Relaxed structures: P4/nmm HfSiS(001) on Fm-3m TaN(100)

4 cells of HfSiS(001) on 5 of TaN(100), with [010] along [01-3]; the film is strained by −1.3% and −1.3% in the plane and +1.3% along its normal. The learned potential PET-MAD placed the film on the substrate, for up to three pairs of terminations. DFT then relaxed up to 6 Å on each side of the interface, with the rest of the substrate held and the rest of the film rigid, and the same atoms of each slab alone.

The interface (16 Hf, 30 N, 16 S, 16 Si and 30 Ta atoms), relaxed in r2SCAN+rVV10:
108
Lattice="3.1032 6.2063 0 -6.2063 3.1032 0 0 0 43.2" pbc="T T F"
N -3.381 3.003 7.515
N -0.277 3.003 7.515
N -3.381 6.106 7.515
N -0.277 6.106 7.515
N 2.826 6.106 7.515
Ta -1.831 1.448 7.876
Ta -4.934 4.551 7.876
Ta -1.831 4.551 7.876
Ta 1.272 4.551 7.876
Ta -1.831 7.654 7.876
Ta -3.341 3.025 9.801
Ta -0.238 3.025 9.801
Ta -3.341 6.128 9.801
Ta -0.238 6.128 9.801
Ta 2.865 6.128 9.801
N -1.789 1.476 10.052
N -4.892 4.58 10.052
N -1.789 4.58 10.052
N 1.314 4.58 10.052
N -1.789 7.683 10.052
N -3.404 3.011 12.056
N -0.301 3.011 12.056
N -3.404 6.114 12.056
N -0.301 6.114 12.056
N 2.802 6.114 12.056
Ta -1.844 1.462 12.267
Ta -4.947 4.565 12.267
Ta -1.844 4.565 12.267
Ta 1.259 4.565 12.267
Ta -1.844 7.668 12.267
Ta -3.079 3.184 14.238
Ta -3.098 6.328 14.244
Ta 0.007 0.09 14.26
Ta 0.028 3.212 14.265
Ta 0.028 6.285 14.279
N -1.537 1.653 14.541
N -4.655 4.74 14.515
N -1.537 7.841 14.535
N 1.564 4.746 14.629
N -1.563 4.75 14.552
N -0.071 0.152 16.506
N -3.228 3.066 16.466
N 0.001 3.119 16.549
N -0.109 6.231 16.53
N -3.108 6.266 16.518
Ta -1.665 4.591 16.75
Ta -4.588 4.691 16.731
Ta -1.718 7.833 16.743
Ta -1.672 1.609 16.754
Ta 1.514 4.722 16.866
Ta -3.006 3.171 18.751
Ta -0.107 3.332 18.817
N -4.759 4.651 18.839
Ta -3.263 6.187 18.815
Ta 0.15 6.348 18.797
N -1.464 7.765 18.846
Ta -3.07 9.22 18.781
N -1.409 1.663 18.914
N -1.58 4.894 18.909
N 1.53 4.7 19.178
S -0.743 3.815 21.395
S -3.792 5.543 21.376
S 0.64 6.969 21.388
S -2.421 8.691 21.369
Hf -3.135 3.154 22.318
Hf -0.029 1.596 22.407
Hf 1.523 4.703 22.411
Hf -1.58 6.258 22.407
Si -1.589 2.374 24.511
Si 0.752 3.147 24.524
Si -4.675 3.929 24.507
Si -2.353 4.694 24.509
Si -0.032 5.473 24.524
Si 2.295 6.257 24.524
Si -3.128 7.035 24.524
Si -0.807 7.815 24.509
Hf -0.804 3.927 26.677
Hf -3.907 5.478 26.677
Hf 0.748 7.03 26.677
Hf -2.356 8.581 26.677
S -0.029 1.599 27.591
S -3.132 3.151 27.591
S 1.523 4.702 27.591
S -1.58 6.254 27.591
S -0.804 3.927 29.559
S -3.907 5.479 29.559
S 0.748 7.031 29.559
S -2.355 8.582 29.559
Hf -0.028 1.6 30.474
Hf -3.131 3.151 30.474
Hf 1.524 4.703 30.474
Hf -1.579 6.254 30.474
Si -1.58 2.378 32.61
Si 0.746 3.153 32.609
Si -4.683 3.929 32.61
Si -2.357 4.704 32.609
Si -0.028 5.481 32.61
Si 2.298 6.256 32.609
Si -3.131 7.032 32.61
Si -0.805 7.807 32.609
Hf -0.804 3.928 34.735
Hf -3.907 5.48 34.735
Hf 0.748 7.032 34.735
Hf -2.355 8.583 34.735
S -0.029 1.601 35.734
S -3.132 3.152 35.734
S 1.523 4.704 35.734
S -1.58 6.256 35.734

The slab of Fm-3m TaN(100) alone (30 N and 30 Ta atoms), relaxed in r2SCAN+rVV10:
60
Lattice="3.1032 6.2063 0 -6.2063 3.1032 0 0 0 25.6" pbc="T T F"
N -3.381 3.003 7.031
N -0.277 3.003 7.031
N -3.381 6.106 7.031
N -0.277 6.106 7.031
N 2.826 6.106 7.031
Ta -1.831 1.448 7.392
Ta -4.934 4.551 7.392
Ta -1.831 4.551 7.392
Ta 1.272 4.551 7.392
Ta -1.831 7.654 7.392
Ta -3.341 3.025 9.318
Ta -0.238 3.025 9.318
Ta -3.341 6.128 9.318
Ta -0.238 6.128 9.318
Ta 2.865 6.128 9.318
N -1.789 1.476 9.569
N -4.892 4.58 9.569
N -1.789 4.58 9.569
N 1.314 4.58 9.569
N -1.789 7.683 9.569
N -3.404 3.011 11.572
N -0.301 3.011 11.572
N -3.404 6.114 11.572
N -0.301 6.114 11.572
N 2.802 6.114 11.572
Ta -1.844 1.462 11.784
Ta -4.947 4.565 11.784
Ta -1.844 4.565 11.784
Ta 1.259 4.565 11.784
Ta -1.844 7.668 11.784
Ta -0.025 0.143 13.756
Ta -3.126 3.247 13.757
Ta -0.024 3.244 13.757
Ta -3.127 6.349 13.757
Ta -0.024 6.35 13.757
N -1.59 1.685 14.107
N -4.693 4.787 14.106
N -1.589 4.788 14.107
N 1.512 4.787 14.106
N -1.59 7.892 14.106
N -0.098 0.079 16.045
N -3.199 3.182 16.044
N -0.096 3.184 16.044
N -3.202 6.285 16.043
N -0.098 6.288 16.043
Ta -1.653 1.625 16.306
Ta -4.759 4.727 16.306
Ta -1.654 4.729 16.305
Ta 1.448 4.731 16.305
Ta -1.657 7.833 16.306
Ta -0.086 0.092 18.24
Ta -3.188 3.194 18.239
Ta -0.086 3.197 18.239
Ta -3.19 6.296 18.239
Ta -0.089 6.299 18.239
N -1.635 1.643 18.646
N -4.739 4.746 18.647
N -1.635 4.746 18.648
N 1.468 4.747 18.645
N -1.636 7.85 18.647

The strained slab of P4/nmm HfSiS(001) alone (16 Hf, 16 S and 16 Si atoms), relaxed in r2SCAN+rVV10:
48
Lattice="3.1032 6.2063 0 -6.2063 3.1032 0 0 0 28" pbc="T T F"
S -0.969 3.836 6.791
S -4.073 5.388 6.791
S 0.582 6.94 6.791
S -2.521 8.491 6.791
Hf -0.194 1.509 7.795
Hf -3.297 3.061 7.795
Hf 1.358 4.612 7.795
Hf -1.745 6.164 7.795
Si -1.745 2.285 9.94
Si 0.582 3.061 9.94
Si -4.848 3.836 9.94
Si -2.521 4.612 9.94
Si -0.194 5.388 9.94
Si 2.134 6.164 9.94
Si -3.297 6.94 9.94
Si -0.97 7.715 9.94
Hf -0.969 3.836 12.1
Hf -4.073 5.388 12.1
Hf 0.582 6.94 12.1
Hf -2.521 8.491 12.1
S -0.194 1.509 13.014
S -3.297 3.061 13.014
S 1.357 4.612 13.014
S -1.746 6.164 13.014
S -0.969 3.837 14.982
S -4.072 5.389 14.982
S 0.582 6.94 14.982
S -2.521 8.492 14.982
Hf -0.193 1.509 15.897
Hf -3.296 3.061 15.897
Hf 1.358 4.613 15.897
Hf -1.745 6.164 15.897
Si -1.745 2.287 18.033
Si 0.581 3.062 18.032
Si -4.848 3.839 18.033
Si -2.522 4.614 18.032
Si -0.193 5.39 18.033
Si 2.132 6.165 18.032
Si -3.296 6.942 18.033
Si -0.971 7.717 18.032
Hf -0.969 3.838 20.157
Hf -4.072 5.39 20.157
Hf 0.582 6.941 20.157
Hf -2.521 8.493 20.157
S -0.194 1.511 21.157
S -3.297 3.062 21.157
S 1.357 4.614 21.157
S -1.746 6.165 21.157
